Relaxed crystal structures

CaAl2O(BO3)2 (R-3c), relaxed in r2SCANh:
{"group": "R-3c", "cell": {"a": 4.811, "c": 46.608}, "sites": [["Ca", "6b", 0, 0, 0], ["Al", "12c", 0, 0, 0.2141], ["B", "12c", 0, 0, 0.1342], ["O", "6a", 0, 0, 0.25], ["O", "36f", 0.0315, 0.4036, 0.0315]]}
